Relaxed structures from a DFT study of an adlayer of atomic Cl on Ir(111)

They can include metastable forms and reference structures, such as a clean host or a free molecule. Learned potentials proposed many of the starting structures, and made any amorphous part.

A slab (Cl4Ir96), relaxed in rev-vdW-DF2 with the first 64 atoms held:
100
Lattice="10.9144 0 0 -5.4572 9.4522 0 0 0 27.5" pbc="T T F"
Ir 1.364 0.788 6
Ir 4.093 0.788 6
Ir 6.822 0.788 6
Ir 9.55 0.788 6
Ir 0 3.151 6
Ir 2.729 3.151 6
Ir 5.457 3.151 6
Ir 8.186 3.151 6
Ir -1.364 5.514 6
Ir 1.364 5.514 6
Ir 4.093 5.514 6
Ir 6.822 5.514 6
Ir -2.729 7.877 6
Ir 0 7.877 6
Ir 2.729 7.877 6
Ir 5.457 7.877 6
Ir 0 0 8.228
Ir 2.729 0 8.228
Ir 5.457 0 8.228
Ir 8.186 0 8.228
Ir -1.364 2.363 8.228
Ir 1.364 2.363 8.228
Ir 4.093 2.363 8.228
Ir 6.822 2.363 8.228
Ir -2.729 4.726 8.228
Ir 0 4.726 8.228
Ir 2.729 4.726 8.228
Ir 5.457 4.726 8.228
Ir -4.093 7.089 8.228
Ir -1.364 7.089 8.228
Ir 1.364 7.089 8.228
Ir 4.093 7.089 8.228
Ir 0 1.575 10.456
Ir 2.729 1.575 10.456
Ir 5.457 1.575 10.456
Ir 8.186 1.575 10.456
Ir -1.364 3.938 10.456
Ir 1.364 3.938 10.456
Ir 4.093 3.938 10.456
Ir 6.822 3.938 10.456
Ir -2.729 6.301 10.456
Ir 0 6.301 10.456
Ir 2.729 6.301 10.456
Ir 5.457 6.301 10.456
Ir -4.093 8.665 10.456
Ir -1.364 8.665 10.456
Ir 1.364 8.665 10.456
Ir 4.093 8.665 10.456
Ir 1.364 0.788 12.684
Ir 4.093 0.788 12.684
Ir 6.822 0.788 12.684
Ir 9.55 0.788 12.684
Ir 0 3.151 12.684
Ir 2.729 3.151 12.684
Ir 5.457 3.151 12.684
Ir 8.186 3.151 12.684
Ir -1.364 5.514 12.684
Ir 1.364 5.514 12.684
Ir 4.093 5.514 12.684
Ir 6.822 5.514 12.684
Ir -2.729 7.877 12.684
Ir 0 7.877 12.684
Ir 2.729 7.877 12.684
Ir 5.457 7.877 12.684
Ir 5.453 0.001 14.879
Ir -1.357 2.361 14.886
Ir 4.096 2.363 14.888
Ir -2.726 4.726 14.875
Ir 0.008 4.718 14.887
Ir 2.733 4.725 14.885
Ir 5.461 4.743 14.921
Ir -4.088 7.088 14.885
Ir 1.37 7.084 14.888
Ir -5.449 9.445 14.892
Ir -2.742 9.436 14.922
Ir 2.737 9.447 14.887
Ir 6.825 2.332 14.951
Ir 1.372 2.355 14.991
Ir -1.333 7.095 14.957
Ir 4.088 7.088 14.967
Ir 0.024 1.593 17.103
Ir 2.72 1.586 17.109
Ir 5.492 1.593 17.095
Ir 8.163 1.602 17.102
Ir -1.381 3.943 17.062
Ir 1.378 3.906 17.101
Ir 4.121 3.944 17.065
Ir 6.838 3.936 17.076
Ir -2.695 6.253 17.06
Ir -0.019 6.305 17.104
Ir 2.761 6.303 17.101
Ir 5.498 6.264 17.135
Ir -4.075 8.634 17.098
Ir -1.346 8.624 17.097
Ir 4.061 8.649 17.068
Ir 1.369 8.659 17.052
Cl 4.093 0.778 19.034
Cl 9.527 0.822 19.03
Cl 1.378 5.515 19.036
Cl 6.247 7.443 19.166

A slab (Cl4Ir96), relaxed in rev-vdW-DF2 with the first 64 atoms held:
100
Lattice="10.9144 0 0 -5.4572 9.4522 0 0 0 27.5" pbc="T T F"
Ir 1.364 0.788 6
Ir 4.093 0.788 6
Ir 6.822 0.788 6
Ir 9.55 0.788 6
Ir 0 3.151 6
Ir 2.729 3.151 6
Ir 5.457 3.151 6
Ir 8.186 3.151 6
Ir -1.364 5.514 6
Ir 1.364 5.514 6
Ir 4.093 5.514 6
Ir 6.822 5.514 6
Ir -2.729 7.877 6
Ir 0 7.877 6
Ir 2.729 7.877 6
Ir 5.457 7.877 6
Ir 0 0 8.228
Ir 2.729 0 8.228
Ir 5.457 0 8.228
Ir 8.186 0 8.228
Ir -1.364 2.363 8.228
Ir 1.364 2.363 8.228
Ir 4.093 2.363 8.228
Ir 6.822 2.363 8.228
Ir -2.729 4.726 8.228
Ir 0 4.726 8.228
Ir 2.729 4.726 8.228
Ir 5.457 4.726 8.228
Ir -4.093 7.089 8.228
Ir -1.364 7.089 8.228
Ir 1.364 7.089 8.228
Ir 4.093 7.089 8.228
Ir 0 1.575 10.456
Ir 2.729 1.575 10.456
Ir 5.457 1.575 10.456
Ir 8.186 1.575 10.456
Ir -1.364 3.938 10.456
Ir 1.364 3.938 10.456
Ir 4.093 3.938 10.456
Ir 6.822 3.938 10.456
Ir -2.729 6.301 10.456
Ir 0 6.301 10.456
Ir 2.729 6.301 10.456
Ir 5.457 6.301 10.456
Ir -4.093 8.665 10.456
Ir -1.364 8.665 10.456
Ir 1.364 8.665 10.456
Ir 4.093 8.665 10.456
Ir 1.364 0.788 12.684
Ir 4.093 0.788 12.684
Ir 6.822 0.788 12.684
Ir 9.55 0.788 12.684
Ir 0 3.151 12.684
Ir 2.729 3.151 12.684
Ir 5.457 3.151 12.684
Ir 8.186 3.151 12.684
Ir -1.364 5.514 12.684
Ir 1.364 5.514 12.684
Ir 4.093 5.514 12.684
Ir 6.822 5.514 12.684
Ir -2.729 7.877 12.684
Ir 0 7.877 12.684
Ir 2.729 7.877 12.684
Ir 5.457 7.877 12.684
Ir -1.359 2.355 14.886
Ir 4.101 2.361 14.879
Ir 0.007 4.723 14.889
Ir 2.734 4.726 14.881
Ir 5.46 4.721 14.886
Ir 8.183 4.728 14.895
Ir -4.089 7.089 14.901
Ir -1.34 7.075 14.934
Ir 1.376 7.088 14.887
Ir -5.432 9.437 14.922
Ir -2.724 9.449 14.885
Ir -0.016 9.438 14.915
Ir 2.738 9.447 14.895
Ir 1.349 2.37 14.954
Ir 6.854 2.369 14.953
Ir 4.102 7.083 14.99
Ir -2.686 6.26 17.037
Ir 0.04 1.593 17.1
Ir 2.76 1.599 17.064
Ir 5.456 1.567 17.072
Ir 8.159 1.585 17.102
Ir -1.361 3.933 17.059
Ir 1.378 3.897 17.097
Ir 4.092 3.9 17.051
Ir 6.817 3.907 17.128
Ir -0.011 6.308 17.093
Ir 2.759 6.309 17.103
Ir 5.457 6.277 17.118
Ir 4.098 8.629 17.106
Ir -4.071 8.671 17.095
Ir -1.331 8.698 17.127
Ir 1.357 8.672 17.066
Cl 9.56 0.783 19.028
Cl 1.358 5.527 19.028
Cl -2.727 8.438 19.135
Cl 6.298 5.19 19.159

A slab (Cl5Ir96), relaxed in rev-vdW-DF2 with the first 64 atoms held:
101
Lattice="10.9144 0 0 -5.4572 9.4522 0 0 0 27.5" pbc="T T F"
Ir 1.364 0.788 6
Ir 4.093 0.788 6
Ir 6.822 0.788 6
Ir 9.55 0.788 6
Ir 0 3.151 6
Ir 2.729 3.151 6
Ir 5.457 3.151 6
Ir 8.186 3.151 6
Ir -1.364 5.514 6
Ir 1.364 5.514 6
Ir 4.093 5.514 6
Ir 6.822 5.514 6
Ir -2.729 7.877 6
Ir 0 7.877 6
Ir 2.729 7.877 6
Ir 5.457 7.877 6
Ir 0 0 8.228
Ir 2.729 0 8.228
Ir 5.457 0 8.228
Ir 8.186 0 8.228
Ir -1.364 2.363 8.228
Ir 1.364 2.363 8.228
Ir 4.093 2.363 8.228
Ir 6.822 2.363 8.228
Ir -2.729 4.726 8.228
Ir 0 4.726 8.228
Ir 2.729 4.726 8.228
Ir 5.457 4.726 8.228
Ir -4.093 7.089 8.228
Ir -1.364 7.089 8.228
Ir 1.364 7.089 8.228
Ir 4.093 7.089 8.228
Ir 0 1.575 10.456
Ir 2.729 1.575 10.456
Ir 5.457 1.575 10.456
Ir 8.186 1.575 10.456
Ir -1.364 3.938 10.456
Ir 1.364 3.938 10.456
Ir 4.093 3.938 10.456
Ir 6.822 3.938 10.456
Ir -2.729 6.301 10.456
Ir 0 6.301 10.456
Ir 2.729 6.301 10.456
Ir 5.457 6.301 10.456
Ir -4.093 8.665 10.456
Ir -1.364 8.665 10.456
Ir 1.364 8.665 10.456
Ir 4.093 8.665 10.456
Ir 1.364 0.788 12.684
Ir 4.093 0.788 12.684
Ir 6.822 0.788 12.684
Ir 9.55 0.788 12.684
Ir 0 3.151 12.684
Ir 2.729 3.151 12.684
Ir 5.457 3.151 12.684
Ir 8.186 3.151 12.684
Ir -1.364 5.514 12.684
Ir 1.364 5.514 12.684
Ir 4.093 5.514 12.684
Ir 6.822 5.514 12.684
Ir -2.729 7.877 12.684
Ir 0 7.877 12.684
Ir 2.729 7.877 12.684
Ir 5.457 7.877 12.684
Ir 10.913 0 14.877
Ir -1.359 2.358 14.882
Ir 4.098 2.359 14.884
Ir -2.728 4.726 14.877
Ir 0.007 4.724 14.883
Ir 2.728 4.727 14.877
Ir 5.462 4.723 14.882
Ir -4.088 7.087 14.882
Ir 1.37 7.102 14.914
Ir -2.722 9.449 14.884
Ir 0.011 9.446 14.906
Ir 2.72 9.441 14.914
Ir 1.374 2.358 14.972
Ir 6.831 2.356 14.985
Ir -1.353 7.084 14.985
Ir 4.101 7.084 14.986
Ir 4.104 3.935 17.048
Ir -4.084 8.657 17.048
Ir 0.035 1.585 17.095
Ir 2.714 1.584 17.102
Ir 5.48 1.602 17.095
Ir 8.184 1.597 17.095
Ir -1.36 3.936 17.051
Ir 1.373 3.904 17.095
Ir 6.833 3.911 17.098
Ir -2.699 6.306 17.098
Ir -0.02 6.292 17.095
Ir 2.771 6.29 17.095
Ir 5.45 6.306 17.105
Ir -1.376 8.632 17.095
Ir 4.125 8.634 17.095
Ir 1.373 8.659 17.157
Cl 4.033 0.823 19.019
Cl 9.619 0.819 19.016
Cl 1.371 5.439 19.016
Cl 6.825 5.512 19.044
Cl 1.369 8.659 19.493

A slab (Cl5Ir96), relaxed in rev-vdW-DF2 with the first 64 atoms held:
101
Lattice="10.9144 0 0 -5.4572 9.4522 0 0 0 27.5" pbc="T T F"
Ir 1.364 0.788 6
Ir 4.093 0.788 6
Ir 6.822 0.788 6
Ir 9.55 0.788 6
Ir 0 3.151 6
Ir 2.729 3.151 6
Ir 5.457 3.151 6
Ir 8.186 3.151 6
Ir -1.364 5.514 6
Ir 1.364 5.514 6
Ir 4.093 5.514 6
Ir 6.822 5.514 6
Ir -2.729 7.877 6
Ir 0 7.877 6
Ir 2.729 7.877 6
Ir 5.457 7.877 6
Ir 0 0 8.228
Ir 2.729 0 8.228
Ir 5.457 0 8.228
Ir 8.186 0 8.228
Ir -1.364 2.363 8.228
Ir 1.364 2.363 8.228
Ir 4.093 2.363 8.228
Ir 6.822 2.363 8.228
Ir -2.729 4.726 8.228
Ir 0 4.726 8.228
Ir 2.729 4.726 8.228
Ir 5.457 4.726 8.228
Ir -4.093 7.089 8.228
Ir -1.364 7.089 8.228
Ir 1.364 7.089 8.228
Ir 4.093 7.089 8.228
Ir 0 1.575 10.456
Ir 2.729 1.575 10.456
Ir 5.457 1.575 10.456
Ir 8.186 1.575 10.456
Ir -1.364 3.938 10.456
Ir 1.364 3.938 10.456
Ir 4.093 3.938 10.456
Ir 6.822 3.938 10.456
Ir -2.729 6.301 10.456
Ir 0 6.301 10.456
Ir 2.729 6.301 10.456
Ir 5.457 6.301 10.456
Ir -4.093 8.665 10.456
Ir -1.364 8.665 10.456
Ir 1.364 8.665 10.456
Ir 4.093 8.665 10.456
Ir 1.364 0.788 12.684
Ir 4.093 0.788 12.684
Ir 6.822 0.788 12.684
Ir 9.55 0.788 12.684
Ir 0 3.151 12.684
Ir 2.729 3.151 12.684
Ir 5.457 3.151 12.684
Ir 8.186 3.151 12.684
Ir -1.364 5.514 12.684
Ir 1.364 5.514 12.684
Ir 4.093 5.514 12.684
Ir 6.822 5.514 12.684
Ir -2.729 7.877 12.684
Ir 0 7.877 12.684
Ir 2.729 7.877 12.684
Ir 5.457 7.877 12.684
Ir 0.006 0.001 14.874
Ir 5.463 0.003 14.892
Ir 4.103 2.358 14.897
Ir 6.824 2.357 14.895
Ir 9.534 2.353 14.92
Ir 0.005 4.722 14.891
Ir 2.748 4.714 14.919
Ir 5.462 4.747 14.917
Ir 8.169 4.708 14.917
Ir -4.082 7.085 14.878
Ir 1.367 7.105 14.92
Ir 4.077 7.073 14.912
Ir -2.747 9.436 14.915
Ir 2.752 9.439 14.918
Ir 1.388 2.376 14.953
Ir -1.334 7.098 14.954
Ir 5.462 1.572 17.009
Ir 0.002 1.596 17.071
Ir 2.706 1.56 17.119
Ir 8.236 1.575 17.12
Ir -1.374 3.924 17.077
Ir 1.365 3.894 17.103
Ir 4.11 3.942 17.101
Ir 6.858 3.961 17.129
Ir -2.698 6.274 17.064
Ir -0.032 6.31 17.106
Ir 2.753 6.304 17.082
Ir 5.482 6.291 17.065
Ir -1.377 8.637 17.124
Ir -4.083 8.665 17.061
Ir 1.383 8.658 17.1
Ir 4.107 8.671 17.064
Cl 1.39 5.513 19.026
Cl 5.47 7.884 19.035
Cl 7.288 0.501 19.135
Cl 5.449 3.718 19.145
Cl 3.606 0.5 19.151

A slab (Cl5Ir96), relaxed in rev-vdW-DF2 with the first 64 atoms held:
101
Lattice="10.9144 0 0 -5.4572 9.4522 0 0 0 27.5" pbc="T T F"
Ir 1.364 0.788 6
Ir 4.093 0.788 6
Ir 6.822 0.788 6
Ir 9.55 0.788 6
Ir 0 3.151 6
Ir 2.729 3.151 6
Ir 5.457 3.151 6
Ir 8.186 3.151 6
Ir -1.364 5.514 6
Ir 1.364 5.514 6
Ir 4.093 5.514 6
Ir 6.822 5.514 6
Ir -2.729 7.877 6
Ir 0 7.877 6
Ir 2.729 7.877 6
Ir 5.457 7.877 6
Ir 0 0 8.228
Ir 2.729 0 8.228
Ir 5.457 0 8.228
Ir 8.186 0 8.228
Ir -1.364 2.363 8.228
Ir 1.364 2.363 8.228
Ir 4.093 2.363 8.228
Ir 6.822 2.363 8.228
Ir -2.729 4.726 8.228
Ir 0 4.726 8.228
Ir 2.729 4.726 8.228
Ir 5.457 4.726 8.228
Ir -4.093 7.089 8.228
Ir -1.364 7.089 8.228
Ir 1.364 7.089 8.228
Ir 4.093 7.089 8.228
Ir 0 1.575 10.456
Ir 2.729 1.575 10.456
Ir 5.457 1.575 10.456
Ir 8.186 1.575 10.456
Ir -1.364 3.938 10.456
Ir 1.364 3.938 10.456
Ir 4.093 3.938 10.456
Ir 6.822 3.938 10.456
Ir -2.729 6.301 10.456
Ir 0 6.301 10.456
Ir 2.729 6.301 10.456
Ir 5.457 6.301 10.456
Ir -4.093 8.665 10.456
Ir -1.364 8.665 10.456
Ir 1.364 8.665 10.456
Ir 4.093 8.665 10.456
Ir 1.364 0.788 12.684
Ir 4.093 0.788 12.684
Ir 6.822 0.788 12.684
Ir 9.55 0.788 12.684
Ir 0 3.151 12.684
Ir 2.729 3.151 12.684
Ir 5.457 3.151 12.684
Ir 8.186 3.151 12.684
Ir -1.364 5.514 12.684
Ir 1.364 5.514 12.684
Ir 4.093 5.514 12.684
Ir 6.822 5.514 12.684
Ir -2.729 7.877 12.684
Ir 0 7.877 12.684
Ir 2.729 7.877 12.684
Ir 5.457 7.877 12.684
Ir 2.738 0 14.889
Ir 8.189 0.004 14.895
Ir 10.903 0 14.92
Ir -1.358 2.365 14.879
Ir 4.097 2.355 14.889
Ir -2.723 4.723 14.875
Ir 0.002 4.72 14.879
Ir 2.723 4.736 14.92
Ir 5.464 4.715 14.881
Ir -4.08 7.089 14.881
Ir 1.362 7.084 14.895
Ir 4.12 7.073 14.911
Ir 0.026 9.437 14.919
Ir 1.379 2.354 14.976
Ir 6.825 2.358 14.984
Ir -1.358 7.088 14.984
Ir -1.376 3.945 17.025
Ir 0.01 1.571 17.123
Ir 2.711 1.585 17.108
Ir 5.487 1.59 17.106
Ir 8.203 1.594 17.124
Ir 1.373 3.932 17.123
Ir 4.097 3.932 17.062
Ir 6.82 3.907 17.097
Ir -2.702 6.318 17.097
Ir -0.008 6.277 17.124
Ir 2.768 6.264 17.065
Ir 5.463 6.298 17.073
Ir -1.362 8.632 17.106
Ir 4.145 8.649 17.065
Ir -4.085 8.664 17.062
Ir 1.36 8.667 17.078
Cl 4.094 0.787 19.045
Cl 6.808 5.522 19.038
Cl 2.741 7.87 19.007
Cl 9.569 1.724 19.176
Cl 0.563 5.03 19.176

A slab (Cl5Ir96), relaxed in rev-vdW-DF2 with the first 64 atoms held:
101
Lattice="10.9144 0 0 -5.4572 9.4522 0 0 0 27.5" pbc="T T F"
Ir 1.364 0.788 6
Ir 4.093 0.788 6
Ir 6.822 0.788 6
Ir 9.55 0.788 6
Ir 0 3.151 6
Ir 2.729 3.151 6
Ir 5.457 3.151 6
Ir 8.186 3.151 6
Ir -1.364 5.514 6
Ir 1.364 5.514 6
Ir 4.093 5.514 6
Ir 6.822 5.514 6
Ir -2.729 7.877 6
Ir 0 7.877 6
Ir 2.729 7.877 6
Ir 5.457 7.877 6
Ir 0 0 8.228
Ir 2.729 0 8.228
Ir 5.457 0 8.228
Ir 8.186 0 8.228
Ir -1.364 2.363 8.228
Ir 1.364 2.363 8.228
Ir 4.093 2.363 8.228
Ir 6.822 2.363 8.228
Ir -2.729 4.726 8.228
Ir 0 4.726 8.228
Ir 2.729 4.726 8.228
Ir 5.457 4.726 8.228
Ir -4.093 7.089 8.228
Ir -1.364 7.089 8.228
Ir 1.364 7.089 8.228
Ir 4.093 7.089 8.228
Ir 0 1.575 10.456
Ir 2.729 1.575 10.456
Ir 5.457 1.575 10.456
Ir 8.186 1.575 10.456
Ir -1.364 3.938 10.456
Ir 1.364 3.938 10.456
Ir 4.093 3.938 10.456
Ir 6.822 3.938 10.456
Ir -2.729 6.301 10.456
Ir 0 6.301 10.456
Ir 2.729 6.301 10.456
Ir 5.457 6.301 10.456
Ir -4.093 8.665 10.456
Ir -1.364 8.665 10.456
Ir 1.364 8.665 10.456
Ir 4.093 8.665 10.456
Ir 1.364 0.788 12.684
Ir 4.093 0.788 12.684
Ir 6.822 0.788 12.684
Ir 9.55 0.788 12.684
Ir 0 3.151 12.684
Ir 2.729 3.151 12.684
Ir 5.457 3.151 12.684
Ir 8.186 3.151 12.684
Ir -1.364 5.514 12.684
Ir 1.364 5.514 12.684
Ir 4.093 5.514 12.684
Ir 6.822 5.514 12.684
Ir -2.729 7.877 12.684
Ir 0 7.877 12.684
Ir 2.729 7.877 12.684
Ir 5.457 7.877 12.684
Ir 5.453 0.003 14.876
Ir -1.359 2.369 14.895
Ir 4.095 2.363 14.886
Ir -2.727 4.726 14.873
Ir -0.01 4.708 14.916
Ir 2.734 4.72 14.886
Ir -4.087 7.087 14.878
Ir -1.335 7.095 14.948
Ir 1.37 7.079 14.877
Ir -5.448 9.445 14.889
Ir -2.742 9.44 14.919
Ir 2.737 9.449 14.878
Ir 6.822 2.344 14.958
Ir 1.37 2.356 14.993
Ir 5.478 4.729 14.953
Ir 4.086 7.082 14.958
Ir -2.697 6.305 17.036
Ir 1.37 8.653 17.047
Ir 8.165 1.549 17.066
Ir 0.031 1.579 17.104
Ir 2.72 1.586 17.112
Ir 5.484 1.58 17.092
Ir -1.369 3.949 17.102
Ir 1.384 3.904 17.107
Ir 4.11 3.936 17.071
Ir 6.826 3.941 17.128
Ir -0.01 6.315 17.092
Ir 2.757 6.303 17.096
Ir 5.479 6.285 17.128
Ir -4.074 8.637 17.098
Ir -1.341 8.63 17.095
Ir 4.066 8.64 17.063
Cl 4.104 0.777 19.039
Cl 9.536 0.776 19.021
Cl 1.37 5.512 19.038
Cl 8.201 4.074 19.171
Cl 6.272 7.416 19.168

A slab (Cl7Ir96), relaxed in rev-vdW-DF2 with the first 64 atoms held:
103
Lattice="10.9144 0 0 -5.4572 9.4522 0 0 0 27.5" pbc="T T F"
Ir 1.364 0.788 6
Ir 4.093 0.788 6
Ir 6.822 0.788 6
Ir 9.55 0.788 6
Ir 0 3.151 6
Ir 2.729 3.151 6
Ir 5.457 3.151 6
Ir 8.186 3.151 6
Ir -1.364 5.514 6
Ir 1.364 5.514 6
Ir 4.093 5.514 6
Ir 6.822 5.514 6
Ir -2.729 7.877 6
Ir 0 7.877 6
Ir 2.729 7.877 6
Ir 5.457 7.877 6
Ir 0 0 8.228
Ir 2.729 0 8.228
Ir 5.457 0 8.228
Ir 8.186 0 8.228
Ir -1.364 2.363 8.228
Ir 1.364 2.363 8.228
Ir 4.093 2.363 8.228
Ir 6.822 2.363 8.228
Ir -2.729 4.726 8.228
Ir 0 4.726 8.228
Ir 2.729 4.726 8.228
Ir 5.457 4.726 8.228
Ir -4.093 7.089 8.228
Ir -1.364 7.089 8.228
Ir 1.364 7.089 8.228
Ir 4.093 7.089 8.228
Ir 0 1.575 10.456
Ir 2.729 1.575 10.456
Ir 5.457 1.575 10.456
Ir 8.186 1.575 10.456
Ir -1.364 3.938 10.456
Ir 1.364 3.938 10.456
Ir 4.093 3.938 10.456
Ir 6.822 3.938 10.456
Ir -2.729 6.301 10.456
Ir 0 6.301 10.456
Ir 2.729 6.301 10.456
Ir 5.457 6.301 10.456
Ir -4.093 8.665 10.456
Ir -1.364 8.665 10.456
Ir 1.364 8.665 10.456
Ir 4.093 8.665 10.456
Ir 1.364 0.788 12.684
Ir 4.093 0.788 12.684
Ir 6.822 0.788 12.684
Ir 9.55 0.788 12.684
Ir 0 3.151 12.684
Ir 2.729 3.151 12.684
Ir 5.457 3.151 12.684
Ir 8.186 3.151 12.684
Ir -1.364 5.514 12.684
Ir 1.364 5.514 12.684
Ir 4.093 5.514 12.684
Ir 6.822 5.514 12.684
Ir -2.729 7.877 12.684
Ir 0 7.877 12.684
Ir 2.729 7.877 12.684
Ir 5.457 7.877 12.684
Ir 8.188 0.009 14.889
Ir -1.361 2.363 14.872
Ir 4.095 2.371 14.915
Ir -2.728 4.726 14.867
Ir 0.002 4.724 14.872
Ir 2.735 4.729 14.937
Ir 5.456 4.71 14.91
Ir -4.08 7.098 14.91
Ir 1.357 7.083 14.889
Ir 4.104 7.083 14.867
Ir -2.734 9.446 14.915
Ir 0.015 9.443 14.917
Ir 5.458 9.445 14.937
Ir 1.379 2.354 14.968
Ir 6.819 2.36 14.974
Ir -1.363 7.093 14.974
Ir -1.359 3.935 17.005
Ir 2.758 6.289 17.049
Ir 5.449 6.306 17.022
Ir 4.119 8.645 17.049
Ir -0.004 1.589 17.109
Ir 2.708 1.587 17.09
Ir 5.494 1.582 17.101
Ir 8.198 1.591 17.114
Ir 1.35 3.935 17.109
Ir 6.841 3.934 17.103
Ir -2.715 6.286 17.103
Ir -0.007 6.283 17.114
Ir -1.352 8.629 17.101
Ir 1.358 8.668 17.07
Ir 4.1 3.946 17.162
Ir -4.096 8.654 17.162
Cl 4.13 0.767 19.001
Cl 2.737 7.872 18.997
Cl 7.503 5.12 19.13
Cl 9.547 1.726 19.152
Cl 0.551 5.047 19.152
Cl 4.09 4.131 19.473
Cl -4.261 8.571 19.473

A slab (Cl7Ir96), relaxed in rev-vdW-DF2 with the first 64 atoms held:
103
Lattice="10.9144 0 0 -5.4572 9.4522 0 0 0 27.5" pbc="T T F"
Ir 1.364 0.788 6
Ir 4.093 0.788 6
Ir 6.822 0.788 6
Ir 9.55 0.788 6
Ir 0 3.151 6
Ir 2.729 3.151 6
Ir 5.457 3.151 6
Ir 8.186 3.151 6
Ir -1.364 5.514 6
Ir 1.364 5.514 6
Ir 4.093 5.514 6
Ir 6.822 5.514 6
Ir -2.729 7.877 6
Ir 0 7.877 6
Ir 2.729 7.877 6
Ir 5.457 7.877 6
Ir 0 0 8.228
Ir 2.729 0 8.228
Ir 5.457 0 8.228
Ir 8.186 0 8.228
Ir -1.364 2.363 8.228
Ir 1.364 2.363 8.228
Ir 4.093 2.363 8.228
Ir 6.822 2.363 8.228
Ir -2.729 4.726 8.228
Ir 0 4.726 8.228
Ir 2.729 4.726 8.228
Ir 5.457 4.726 8.228
Ir -4.093 7.089 8.228
Ir -1.364 7.089 8.228
Ir 1.364 7.089 8.228
Ir 4.093 7.089 8.228
Ir 0 1.575 10.456
Ir 2.729 1.575 10.456
Ir 5.457 1.575 10.456
Ir 8.186 1.575 10.456
Ir -1.364 3.938 10.456
Ir 1.364 3.938 10.456
Ir 4.093 3.938 10.456
Ir 6.822 3.938 10.456
Ir -2.729 6.301 10.456
Ir 0 6.301 10.456
Ir 2.729 6.301 10.456
Ir 5.457 6.301 10.456
Ir -4.093 8.665 10.456
Ir -1.364 8.665 10.456
Ir 1.364 8.665 10.456
Ir 4.093 8.665 10.456
Ir 1.364 0.788 12.684
Ir 4.093 0.788 12.684
Ir 6.822 0.788 12.684
Ir 9.55 0.788 12.684
Ir 0 3.151 12.684
Ir 2.729 3.151 12.684
Ir 5.457 3.151 12.684
Ir 8.186 3.151 12.684
Ir -1.364 5.514 12.684
Ir 1.364 5.514 12.684
Ir 4.093 5.514 12.684
Ir 6.822 5.514 12.684
Ir -2.729 7.877 12.684
Ir 0 7.877 12.684
Ir 2.729 7.877 12.684
Ir 5.457 7.877 12.684
Ir 2.734 0.009 14.906
Ir -1.356 2.363 14.874
Ir 1.374 2.357 14.898
Ir 4.087 2.354 14.904
Ir 6.819 2.365 14.869
Ir 0.004 4.736 14.906
Ir 5.462 4.736 14.904
Ir -1.357 7.085 14.898
Ir 1.357 7.081 14.906
Ir 4.103 7.083 14.898
Ir 6.816 7.08 14.906
Ir 2.733 9.445 14.874
Ir -2.721 4.724 14.965
Ir 2.737 4.721 14.976
Ir -5.448 9.447 14.964
Ir 0.006 9.447 14.965
Ir 8.196 1.57 17.038
Ir -0.011 1.543 17.086
Ir 5.486 1.545 17.086
Ir -1.387 3.932 17.086
Ir 1.392 3.943 17.082
Ir 4.085 3.943 17.077
Ir 6.863 3.929 17.086
Ir -2.72 6.267 17.082
Ir 2.738 6.276 17.082
Ir -4.11 8.674 17.077
Ir -1.33 8.674 17.082
Ir 1.359 8.688 17.086
Ir 4.116 8.691 17.086
Ir 2.739 1.573 17.157
Ir 0.015 6.293 17.153
Ir 5.464 6.294 17.157
Cl -0.072 3.103 18.984
Cl 5.543 3.102 18.983
Cl -2.724 7.874 18.95
Cl 2.734 7.964 18.984
Cl 2.738 1.587 19.487
Cl 0.022 6.289 19.483
Cl 5.452 6.288 19.487
